Relaxed structures: R32 Ni3Se2(10-11) on Fm-3m TaN(100)

5 cells of Ni3Se2(10-11) on 9 of TaN(100), with [2-31-1] along [011]; the film is strained by −0.1% and −1.2% in the plane and +0.7% along its normal. The learned potential PET-MAD placed the film on the substrate, for up to three pairs of terminations. DFT then relaxed up to 6 Å on each side of the interface, with the rest of the substrate held and the rest of the film rigid, and the same atoms of each slab alone.

The interface (54 N, 45 Ni, 30 Se and 54 Ta atoms), relaxed in r2SCAN+rVV10:
183
Lattice="9.3095 0 0 0 9.3095 0 0 0 38.4" pbc="T T F"
N 2.826 3.003 7.004
N 5.929 3.003 7.004
N 9.032 3.003 7.004
N 2.826 6.106 7.004
N 5.929 6.106 7.004
N 9.032 6.106 7.004
N 2.826 9.209 7.004
N 5.929 9.209 7.004
N 9.032 9.209 7.004
Ta 1.272 1.448 7.365
Ta 4.376 1.448 7.365
Ta 7.479 1.448 7.365
Ta 1.272 4.551 7.365
Ta 4.376 4.551 7.365
Ta 7.479 4.551 7.365
Ta 1.272 7.654 7.365
Ta 4.376 7.654 7.365
Ta 7.479 7.654 7.365
Ta 2.865 3.025 9.291
Ta 5.969 3.025 9.291
Ta 9.072 3.025 9.291
Ta 2.865 6.128 9.291
Ta 5.969 6.128 9.291
Ta 9.072 6.128 9.291
Ta 2.865 9.231 9.291
Ta 5.969 9.231 9.291
Ta 9.072 9.231 9.291
N 1.314 1.476 9.542
N 4.418 1.476 9.542
N 7.521 1.476 9.542
N 1.314 4.58 9.542
N 4.418 4.58 9.542
N 7.521 4.58 9.542
N 1.314 7.683 9.542
N 4.418 7.683 9.542
N 7.521 7.683 9.542
N 2.802 3.011 11.545
N 5.905 3.011 11.545
N 9.009 3.011 11.545
N 2.802 6.114 11.545
N 5.905 6.114 11.545
N 9.009 6.114 11.545
N 2.802 9.217 11.545
N 5.905 9.217 11.545
N 9.009 9.217 11.545
Ta 1.259 1.462 11.757
Ta 4.362 1.462 11.757
Ta 7.465 1.462 11.757
Ta 1.259 4.565 11.757
Ta 4.362 4.565 11.757
Ta 7.465 4.565 11.757
Ta 1.259 7.668 11.757
Ta 4.362 7.668 11.757
Ta 7.465 7.668 11.757
Ta 2.778 0.049 13.755
Ta 2.911 2.85 13.787
Ta 5.991 2.984 13.757
Ta 9.088 3.172 13.817
N 1.558 4.568 13.813
Ta 9.117 5.979 13.795
Ta 5.794 6.138 13.819
Ta 3.055 6.161 13.783
N 4.433 7.926 13.813
Ta 6.215 9.237 13.755
Ta 8.992 9.162 13.764
N 4.57 1.349 13.875
N 1.126 1.519 13.95
N 7.362 4.655 13.872
N 1.326 7.61 13.912
N 7.644 1.579 13.987
N 7.542 7.466 13.955
N 4.404 4.428 14.056
Ta 1.196 4.556 15.881
Ta 4.479 7.524 15.895
N 2.945 9.08 15.923
Ta 4.248 1.419 15.989
Ta 7.612 4.558 15.985
N 2.834 6.078 16.002
N 9.077 6.166 16.042
N 5.871 9.219 15.958
N 9.095 9.19 15.956
Ta 1.377 1.37 16.146
N 9.094 2.912 16.099
N 5.968 2.971 16.078
N 2.808 3.055 16.059
Ta 1.349 7.728 16.093
Ta 7.502 7.696 16.143
Ta 7.49 1.383 16.174
N 6.038 6.048 16.156
Ta 4.428 4.54 16.336
N 4.471 1.416 18.044
N 1.331 4.537 17.998
N 4.397 7.685 18.008
N 7.613 4.64 18.06
N 1.258 7.513 18.15
Ta 6.101 9.195 18.124
Ta 2.769 0.041 18.167
Ta 2.938 6.026 18.211
Ta 8.996 9.194 18.196
N 1.317 1.533 18.321
Ta 9.159 2.968 18.309
Ta 2.998 3.092 18.291
N 7.603 1.486 18.374
Ta 6.034 2.908 18.388
N 7.62 7.518 18.359
Ta 5.878 6.14 18.499
N 4.545 4.483 18.721
Ta 9.176 5.966 18.79
Ni 4.123 5.521 20.474
Ni 7.898 7.252 20.47
Se 3.488 1.781 20.68
Se 7.165 3.531 20.698
Ni 0.136 3.8 20.666
Se 1.72 5.666 20.694
Se 9.27 0.036 20.778
Ni 5.779 1.693 20.785
Se 5.521 7.493 20.761
Ni 2.257 9.187 20.788
Ni 2.548 3.687 21.572
Ni 6.394 5.503 21.584
Ni 8.196 1.796 21.825
Ni 0.76 7.403 21.771
Ni 4.464 9.214 21.833
Se 4.456 4.553 22.765
Se 8.199 6.414 22.833
Ni 4.507 6.869 22.799
Ni 8.211 8.746 22.802
Se 6.339 0.808 22.935
Ni 2.634 1.372 22.858
Se 0.75 2.757 22.862
Ni 6.334 3.188 22.864
Ni 0.784 5.083 22.854
Se 2.637 8.265 22.956
Se 9.186 0.029 24.899
Se 3.607 1.918 24.909
Se 7.327 3.77 24.906
Se 1.754 5.625 24.919
Ni 4.083 5.557 24.92
Ni 7.798 7.438 24.938
Se 5.462 7.457 24.899
Ni 2.212 0.014 24.969
Ni 5.938 1.862 24.975
Ni 0.355 3.736 24.964
Ni 4.523 0.014 25.992
Ni 8.247 1.876 25.992
Ni 2.661 3.737 25.992
Ni 6.385 5.599 25.992
Ni 0.799 7.461 25.992
Ni 2.687 1.408 27.04
Ni 6.411 3.27 27.04
Ni 0.826 5.132 27.04
Ni 4.549 6.994 27.04
Ni 8.273 8.856 27.04
Se 6.379 0.904 27.075
Se 0.793 2.766 27.075
Se 4.517 4.628 27.075
Se 8.241 6.49 27.075
Se 2.655 8.352 27.075
Ni 2.243 0.016 29.132
Se 9.208 0.141 29.1
Ni 5.967 1.878 29.132
Se 3.622 2.002 29.1
Ni 0.381 3.74 29.132
Se 7.346 3.864 29.1
Ni 4.105 5.602 29.132
Se 1.76 5.726 29.1
Ni 7.829 7.463 29.132
Se 5.484 7.588 29.1
Ni 4.52 0.135 30.23
Ni 8.244 1.997 30.23
Ni 2.658 3.859 30.23
Ni 6.382 5.721 30.23
Ni 0.796 7.583 30.23
Ni 2.522 1.527 31.067
Ni 6.245 3.389 31.067
Ni 0.66 5.251 31.067
Ni 4.384 7.113 31.067
Ni 8.107 8.975 31.067
Se 6.356 1.102 31.395
Se 0.77 2.964 31.395
Se 4.494 4.826 31.395
Se 8.218 6.688 31.395
Se 2.632 8.55 31.395

The strained slab of R32 Ni3Se2(10-11) alone (45 Ni and 30 Se atoms), relaxed in r2SCAN+rVV10:
75
Lattice="9.3095 0 0 0 9.3095 0 0 0 24" pbc="T T F"
Se 3.436 1.728 6.619
Se 7.16 3.59 6.619
Se 1.574 5.452 6.619
Se 5.298 7.314 6.619
Se 9.022 9.175 6.619
Ni 5.718 1.806 6.906
Ni 0.132 3.668 6.906
Ni 3.856 5.53 6.906
Ni 7.58 7.392 6.906
Ni 1.994 9.254 6.906
Ni 8.135 1.743 7.761
Ni 2.549 3.605 7.761
Ni 6.273 5.467 7.761
Ni 0.687 7.329 7.761
Ni 4.411 9.191 7.761
Ni 2.63 1.326 8.848
Ni 6.353 3.188 8.848
Ni 0.768 5.05 8.848
Ni 4.491 6.911 8.848
Ni 8.215 8.773 8.848
Se 6.291 0.785 8.902
Se 0.705 2.647 8.902
Se 4.429 4.509 8.902
Se 8.152 6.371 8.902
Se 2.567 8.233 8.902
Se 9.15 0.013 10.916
Se 3.565 1.875 10.916
Se 7.289 3.737 10.916
Se 1.703 5.599 10.916
Se 5.427 7.461 10.916
Ni 5.9 1.835 10.957
Ni 0.315 3.696 10.957
Ni 4.039 5.558 10.957
Ni 7.762 7.42 10.957
Ni 2.177 9.282 10.957
Ni 8.202 1.848 12.002
Ni 2.616 3.71 12.002
Ni 6.34 5.572 12.002
Ni 0.754 7.433 12.002
Ni 4.478 9.295 12.002
Se 6.333 0.877 13.085
Ni 2.642 1.381 13.05
Se 0.748 2.739 13.085
Ni 6.366 3.243 13.05
Se 4.471 4.601 13.085
Ni 0.78 5.104 13.05
Se 8.195 6.462 13.085
Ni 4.504 6.966 13.05
Se 2.61 8.324 13.085
Ni 8.228 8.828 13.05
Se 9.162 0.113 15.11
Ni 5.922 1.85 15.142
Se 3.577 1.975 15.11
Ni 0.336 3.712 15.142
Se 7.301 3.837 15.11
Ni 4.06 5.574 15.142
Se 1.715 5.699 15.11
Ni 7.784 7.436 15.142
Se 5.439 7.56 15.11
Ni 2.198 9.297 15.142
Ni 4.475 0.107 16.24
Ni 8.199 1.969 16.24
Ni 2.613 3.831 16.24
Ni 6.337 5.693 16.24
Ni 0.751 7.555 16.24
Ni 2.476 1.499 17.076
Ni 6.2 3.361 17.076
Ni 0.615 5.223 17.076
Ni 4.338 7.085 17.076
Ni 8.062 8.947 17.076
Se 6.31 1.075 17.405
Se 0.725 2.937 17.405
Se 4.449 4.798 17.405
Se 8.172 6.66 17.405
Se 2.587 8.522 17.405
